Relaxed structures: Fm-3m AgCl(100) on F-43m BN(100)

4 cells of AgCl(100) on 10 of BN(100), with [01-1] along [02-1]; the film is strained by +3.8% and +3.8% in the plane and −3.3% along its normal. The learned potential PET-MAD placed the film on the substrate, for up to three pairs of terminations. DFT then relaxed up to 6 Å on each side of the interface, with the rest of the substrate held and the rest of the film rigid, and the same atoms of each slab alone.

The interface (32 Ag, 80 B, 32 Cl and 80 N atoms), relaxed in r2SCAN+rVV10:
224
Lattice="-2.5531 7.6592 0 -7.6592 -2.5531 0 0 0 48" pbc="T T F"
B -5.109 0.002 6.868
B -0.003 0.002 6.868
B -7.662 2.555 6.868
B -2.556 2.555 6.868
B -5.109 5.108 6.868
N -5.107 -1.267 7.249
N -7.66 1.286 7.249
N -2.554 1.286 7.249
N -5.107 3.839 7.249
N -2.554 6.392 7.249
N -7.661 -1.284 7.252
N -5.107 1.27 7.252
N -7.661 3.823 7.252
N -2.554 3.823 7.252
N -5.107 6.376 7.252
B -6.383 -1.276 8.156
B -3.828 -1.276 8.156
B -6.382 1.277 8.156
B -3.83 1.277 8.156
B -1.276 1.277 8.156
B -8.935 3.831 8.156
B -6.383 3.83 8.156
B -3.828 3.83 8.156
B -1.277 3.83 8.156
B -3.83 6.383 8.156
N -6.395 0 9.063
N -3.817 0 9.064
N -1.289 0 9.063
N -8.948 2.553 9.063
N -6.37 2.553 9.064
N -3.842 2.553 9.063
N -1.264 2.553 9.064
N -8.923 5.106 9.064
N -6.395 5.106 9.063
N -3.817 5.106 9.064
B -7.658 0.001 9.97
B -5.106 0 9.97
B -2.552 0.001 9.97
B 0 0 9.97
B -7.659 2.553 9.97
B -5.105 2.554 9.97
B -2.553 2.553 9.97
B -7.658 5.107 9.97
B -5.106 5.106 9.97
B -2.552 5.107 9.97
N -7.659 -1.276 10.86
N -5.106 -1.276 10.86
N -7.659 1.276 10.86
N -5.106 1.277 10.86
N -2.553 1.276 10.86
N -7.659 3.83 10.86
N -5.106 3.83 10.86
N -2.553 3.83 10.86
N -5.106 6.383 10.86
N -2.553 6.383 10.86
B -6.383 -1.276 11.763
B -3.83 -1.276 11.763
B -6.383 1.276 11.763
B -3.83 1.276 11.763
B -1.276 1.277 11.763
B -8.936 3.83 11.763
B -6.383 3.83 11.763
B -3.83 3.83 11.763
B -1.276 3.83 11.763
B -3.83 6.383 11.763
N -6.383 0 12.665
N -3.83 0 12.665
N -1.276 0 12.665
N -8.936 2.553 12.665
N -6.383 2.553 12.665
N -3.83 2.553 12.665
N -1.276 2.553 12.665
N -8.936 5.106 12.665
N -6.383 5.106 12.665
N -3.83 5.106 12.665
B -7.659 0 13.568
B -5.106 0 13.568
B -2.553 0 13.568
B 0 0 13.568
B -7.659 2.553 13.568
B -5.106 2.553 13.568
B -2.553 2.553 13.568
B -7.659 5.106 13.568
B -5.106 5.106 13.568
B -2.553 5.106 13.568
N -7.659 -1.276 14.47
N -5.106 -1.276 14.47
N -7.659 1.276 14.47
N -5.106 1.277 14.47
N -2.553 1.276 14.47
N -7.659 3.83 14.47
N -5.106 3.83 14.47
N -2.553 3.83 14.47
N -5.106 6.383 14.47
N -2.553 6.383 14.47
B -6.383 -1.276 15.373
B -3.83 -1.276 15.373
B -6.383 1.276 15.373
B -3.83 1.276 15.373
B -1.276 1.277 15.373
B -8.936 3.83 15.373
B -6.383 3.83 15.373
B -3.83 3.83 15.373
B -1.276 3.83 15.373
B -3.83 6.383 15.373
N -6.383 0 16.276
N -3.83 0 16.276
N -1.276 0 16.276
N -8.936 2.553 16.276
N -6.383 2.553 16.276
N -3.83 2.553 16.276
N -1.276 2.553 16.276
N -8.936 5.106 16.276
N -6.383 5.106 16.276
N -3.83 5.106 16.276
B -7.661 -0.008 17.177
B -5.105 -0.007 17.173
B -2.553 -0.005 17.18
B -7.66 2.555 17.175
B -5.103 2.555 17.178
B -2.554 2.554 17.177
B -7.659 5.105 17.175
B -5.105 5.115 17.178
B -2.554 5.112 17.181
B -2.554 7.657 17.178
N -7.661 -1.297 18.085
N -5.105 -1.272 18.069
N -7.665 1.284 18.07
N -5.105 1.264 18.073
N -2.555 1.29 18.076
N -7.664 3.822 18.076
N -5.103 3.848 18.084
N -2.556 3.82 18.08
N -5.106 6.37 18.082
N -2.557 6.398 18.081
B -6.358 -1.305 18.988
B -3.842 -1.276 18.997
B -3.829 1.248 18.987
B -8.937 1.296 18.987
B -6.387 1.268 18.97
B -1.287 1.257 18.986
B -8.943 3.817 18.998
B -6.388 3.848 18.983
B -3.825 3.852 18.994
B -3.83 6.388 18.997
N -6.397 -0.008 19.853
N -3.823 -0.005 19.881
N -1.335 -0.004 19.899
N -6.373 2.548 19.865
N -8.95 2.552 19.877
N -3.856 2.556 19.889
N -1.261 2.553 19.893
N -8.885 5.109 19.904
N -6.424 5.116 19.894
N -3.777 5.122 19.916
B -7.646 -0.008 20.315
B -5.125 2.54 20.329
B -2.596 0.063 20.463
B -7.65 4.974 20.535
B -2.512 5.037 20.472
Ag -7.584 -2.383 21.868
Ag -5.149 5.408 21.865
Cl -7.636 4.301 22.351
Cl -2.475 0.569 22.509
Ag -4.62 2.525 22.542
Cl -2.586 4.491 22.466
Ag -8.212 0.34 22.564
Cl -5.787 0.28 23.028
Cl -5.483 5.775 24.874
Ag -6.568 3.467 25.011
Ag -1.597 1.468 25.076
Cl -9.655 5.256 25.088
Ag -2.886 5.312 25.121
Cl -8.178 1.526 25.201
Cl -3.97 2.495 25.16
Ag -5.014 -0.398 25.353
Cl -5.73 0.016 27.782
Ag -8.283 1.293 27.782
Cl -1.9 1.293 27.782
Ag -4.453 2.569 27.782
Cl -7.006 3.846 27.782
Ag -9.559 5.122 27.782
Cl -3.177 5.122 27.782
Ag -5.73 6.399 27.782
Ag -5.73 0.016 30.442
Cl -8.283 1.293 30.442
Ag -1.9 1.293 30.442
Cl -4.453 2.569 30.442
Ag -7.006 3.846 30.442
Cl -9.559 5.122 30.442
Ag -3.177 5.122 30.442
Cl -5.73 6.399 30.442
Cl -5.73 0.016 33.102
Ag -8.283 1.293 33.102
Cl -1.9 1.293 33.102
Ag -4.453 2.569 33.102
Cl -7.006 3.846 33.102
Ag -9.559 5.122 33.102
Cl -3.177 5.122 33.102
Ag -5.73 6.399 33.102
Ag -5.73 0.016 35.762
Cl -8.283 1.293 35.762
Ag -1.9 1.293 35.762
Cl -4.453 2.569 35.762
Ag -7.006 3.846 35.762
Cl -9.559 5.122 35.762
Ag -3.177 5.122 35.762
Cl -5.73 6.399 35.762
Cl -5.717 0.029 38.386
Cl -1.888 1.306 38.386
Cl -6.994 3.859 38.386
Cl -3.164 5.135 38.386
Ag -8.268 1.305 38.505
Ag -4.438 2.581 38.505
Ag -9.544 5.134 38.505
Ag -5.715 6.411 38.505
Ag -5.718 0.04 41.017
Ag -1.888 1.316 41.017
Ag -6.995 3.869 41.017
Ag -3.165 5.146 41.017
Cl -8.275 1.316 41.202
Cl -4.446 2.593 41.202
Cl -9.552 5.146 41.202
Cl -5.722 6.422 41.202

The strained slab of Fm-3m AgCl(100) alone (32 Ag and 32 Cl atoms), relaxed in r2SCAN+rVV10:
64
Lattice="-2.5531 7.6592 0 -7.6592 -2.5531 0 0 0 32" pbc="T T F"
Cl -6.608 -0.478 6.567
Cl -2.777 0.796 6.567
Cl -6.374 3.853 6.572
Cl -2.543 5.131 6.57
Ag -5.216 1.595 7.099
Ag -1.39 2.871 7.101
Ag -8.732 4.682 7.097
Ag -4.9 5.956 7.103
Ag -6.023 -0.189 9.302
Ag -2.194 1.086 9.303
Ag -7.021 3.734 9.303
Ag -3.188 5.008 9.303
Cl -8.191 1.377 9.428
Cl -4.361 2.654 9.428
Cl -10.056 5.011 9.427
Cl -6.228 6.289 9.427
Cl -5.925 -0.035 12.051
Ag -8.478 1.242 12.051
Cl -2.096 1.242 12.051
Ag -4.649 2.518 12.051
Cl -7.202 3.795 12.051
Ag -9.755 5.071 12.051
Cl -3.372 5.071 12.051
Ag -5.925 6.348 12.051
Ag -5.925 -0.035 14.711
Cl -8.478 1.242 14.711
Ag -2.096 1.242 14.711
Cl -4.649 2.518 14.711
Ag -7.202 3.795 14.711
Cl -9.755 5.071 14.711
Ag -3.372 5.071 14.711
Cl -5.925 6.348 14.711
Cl -5.925 -0.035 17.371
Ag -8.478 1.242 17.371
Cl -2.096 1.242 17.371
Ag -4.649 2.518 17.371
Cl -7.202 3.795 17.371
Ag -9.755 5.071 17.371
Cl -3.372 5.071 17.371
Ag -5.925 6.348 17.371
Ag -5.925 -0.035 20.031
Cl -8.478 1.242 20.031
Ag -2.096 1.242 20.031
Cl -4.649 2.518 20.031
Ag -7.202 3.795 20.031
Cl -9.755 5.071 20.031
Ag -3.372 5.071 20.031
Cl -5.925 6.348 20.031
Cl -5.913 -0.022 22.655
Cl -2.083 1.254 22.655
Cl -7.189 3.808 22.655
Cl -3.36 5.084 22.655
Ag -8.463 1.254 22.774
Ag -4.634 2.53 22.774
Ag -9.74 5.083 22.774
Ag -5.91 6.36 22.774
Ag -5.913 -0.012 25.286
Ag -2.084 1.265 25.286
Ag -7.19 3.818 25.286
Ag -3.36 5.095 25.286
Cl -8.47 1.265 25.471
Cl -4.641 2.541 25.471
Cl -9.747 5.095 25.471
Cl -5.917 6.371 25.471

The interface (32 Ag, 80 B, 32 Cl and 80 N atoms), relaxed in r2SCAN+rVV10:
224
Lattice="-2.5531 7.6592 0 -7.6592 -2.5531 0 0 0 50.4" pbc="T T F"
N -5.109 -1.272 7.336
N -7.662 1.281 7.336
N -2.555 1.281 7.336
N -5.109 3.834 7.336
N -2.556 6.387 7.336
B -6.102 -1.276 8.29
B -4.116 -1.275 8.29
B -8.655 1.277 8.29
B -6.669 1.278 8.29
B -3.549 1.277 8.29
B -1.563 1.278 8.29
B -9.222 3.831 8.29
B -6.102 3.83 8.29
B -4.116 3.831 8.29
B -3.549 6.383 8.29
N -6.384 0 9.115
N -3.83 0 9.115
N -1.278 0 9.115
N -8.937 2.553 9.115
N -6.383 2.553 9.115
N -3.831 2.553 9.115
N -1.277 2.553 9.115
N -8.936 5.106 9.115
N -6.384 5.106 9.115
N -3.83 5.106 9.115
B -7.659 -2.532 10.039
B -7.659 -0.02 10.039
B -5.106 0.021 10.039
B -2.553 -0.02 10.039
B -5.106 2.533 10.039
B -7.659 2.574 10.039
B -2.553 2.574 10.039
B -7.659 5.086 10.039
B -5.106 5.127 10.039
B -2.553 5.086 10.039
N -7.66 -1.277 10.929
N -5.107 -1.276 10.92
N -7.66 1.277 10.92
N -5.107 1.276 10.929
N -2.554 1.277 10.92
N -7.66 3.829 10.929
N -5.107 3.83 10.92
N -2.554 3.829 10.929
N -5.107 6.383 10.929
N -2.554 6.383 10.92
B -6.383 -1.276 11.829
B -3.83 -1.276 11.829
B -6.383 1.276 11.829
B -3.83 1.276 11.829
B -1.276 1.277 11.829
B -8.936 3.83 11.829
B -6.383 3.83 11.829
B -3.83 3.83 11.829
B -1.276 3.83 11.829
B -3.83 6.383 11.829
N -6.383 0 12.732
N -3.83 0 12.732
N -1.276 0 12.732
N -8.936 2.553 12.732
N -6.383 2.553 12.732
N -3.83 2.553 12.732
N -1.276 2.553 12.732
N -8.936 5.106 12.732
N -6.383 5.106 12.732
N -3.83 5.106 12.732
B -7.659 0 13.634
B -5.106 0 13.634
B -2.553 0 13.634
B 0 0 13.634
B -7.659 2.553 13.634
B -5.106 2.553 13.634
B -2.553 2.553 13.634
B -7.659 5.106 13.634
B -5.106 5.106 13.634
B -2.553 5.106 13.634
N -7.659 -1.276 14.537
N -5.106 -1.276 14.537
N -7.659 1.276 14.537
N -5.106 1.277 14.537
N -2.553 1.276 14.537
N -7.659 3.83 14.537
N -5.106 3.83 14.537
N -2.553 3.83 14.537
N -5.106 6.383 14.537
N -2.553 6.383 14.537
B -6.383 -1.276 15.44
B -3.83 -1.276 15.44
B -6.383 1.276 15.44
B -3.83 1.276 15.44
B -1.276 1.277 15.44
B -8.936 3.83 15.44
B -6.383 3.83 15.44
B -3.83 3.83 15.44
B -1.276 3.83 15.44
B -3.83 6.383 15.44
N -6.383 0 16.342
N -3.83 0 16.342
N -1.276 0 16.342
N -8.936 2.553 16.342
N -6.383 2.553 16.342
N -3.83 2.553 16.342
N -1.276 2.553 16.342
N -8.936 5.106 16.342
N -6.383 5.106 16.342
N -3.83 5.106 16.342
B -7.659 0 17.245
B -5.106 0 17.245
B -2.553 0 17.245
B 0 0 17.245
B -7.659 2.553 17.245
B -5.106 2.553 17.245
B -2.553 2.553 17.245
B -7.659 5.106 17.245
B -5.106 5.106 17.245
B -2.553 5.106 17.245
N -5.11 -1.278 18.144
N -7.658 1.275 18.147
N -2.554 1.279 18.143
N -5.109 3.827 18.144
N -2.554 3.83 18.149
N -5.104 6.382 18.142
N -2.547 6.385 18.141
N -7.664 -1.274 18.153
N -5.101 1.276 18.152
N -7.656 3.827 18.151
B -3.845 -1.28 19.037
B -8.919 1.279 19.049
B -3.848 3.831 19.044
B -3.812 6.386 19.037
B -6.37 -1.279 19.053
B -6.397 1.27 19.052
B -3.809 1.277 19.051
B -1.298 1.28 19.053
B -8.947 3.834 19.05
B -6.365 3.824 19.056
N -3.833 -0.009 19.946
N -3.829 5.112 19.944
N -6.385 -0.011 19.973
N -1.277 -0.001 19.951
N -6.38 2.535 19.975
N -8.93 2.561 19.958
N -3.827 2.562 19.969
N -1.275 2.565 19.971
N -8.934 5.11 19.973
N -6.386 5.104 19.957
B -7.672 -2.277 20.802
B -7.668 -0.286 20.819
B -2.553 -0.282 20.779
B -5.099 0.267 20.791
B -5.091 2.259 20.817
B -7.653 2.824 20.815
B -2.552 2.856 20.814
B -7.656 4.826 20.808
B -2.556 4.844 20.777
B -5.105 5.388 20.787
N -5.043 1.249 21.735
N -7.634 3.829 21.744
N -2.565 3.869 21.733
N -5.115 6.386 21.705
N -7.721 -1.29 21.755
Cl -7.622 1.356 23.852
Ag -8.074 -1.209 24.005
Ag -4.038 0.452 23.982
Ag -6.596 3.839 24.018
Ag -2.372 4.804 23.996
Cl -5.421 -1.705 24.074
Cl -4.185 2.944 24.259
Cl -4.179 6.779 24.343
Ag -7.103 1.672 26.601
Cl -0.809 1.737 26.685
Ag -8.528 5.539 26.688
Cl -1.926 5.462 26.684
Cl -4.657 0.474 26.771
Ag -3.345 3.024 26.753
Cl -6.054 4.273 26.773
Ag -4.676 6.715 26.824
Ag -4.619 0.393 29.377
Cl -7.172 1.67 29.377
Ag -0.789 1.67 29.377
Cl -3.342 2.946 29.377
Ag -5.895 4.223 29.377
Cl -8.448 5.499 29.377
Ag -2.066 5.499 29.377
Cl -4.619 6.776 29.377
Cl -4.619 0.393 32.038
Ag -7.172 1.67 32.038
Cl -0.789 1.67 32.038
Ag -3.342 2.946 32.038
Cl -5.895 4.223 32.038
Ag -8.448 5.499 32.038
Cl -2.066 5.499 32.038
Ag -4.619 6.776 32.038
Ag -4.619 0.393 34.697
Cl -7.172 1.67 34.697
Ag -0.789 1.67 34.697
Cl -3.342 2.946 34.697
Ag -5.895 4.223 34.697
Cl -8.448 5.499 34.697
Ag -2.066 5.499 34.697
Cl -4.619 6.776 34.697
Cl -4.619 0.393 37.357
Ag -7.172 1.67 37.357
Cl -0.789 1.67 37.357
Ag -3.342 2.946 37.357
Cl -5.895 4.223 37.357
Ag -8.448 5.499 37.357
Cl -2.066 5.499 37.357
Ag -4.619 6.776 37.357
Cl -7.159 1.683 39.981
Cl -3.329 2.959 39.981
Cl -8.436 5.512 39.981
Cl -4.606 6.789 39.981
Ag -4.604 0.405 40.101
Ag -0.774 1.682 40.101
Ag -5.88 4.235 40.101
Ag -2.051 5.511 40.101
Ag -7.16 1.693 42.612
Ag -3.33 2.97 42.612
Ag -8.437 5.523 42.612
Ag -4.607 6.799 42.612
Cl -4.611 0.416 42.798
Cl -0.781 1.693 42.798
Cl -5.887 4.246 42.798
Cl -2.058 5.523 42.798
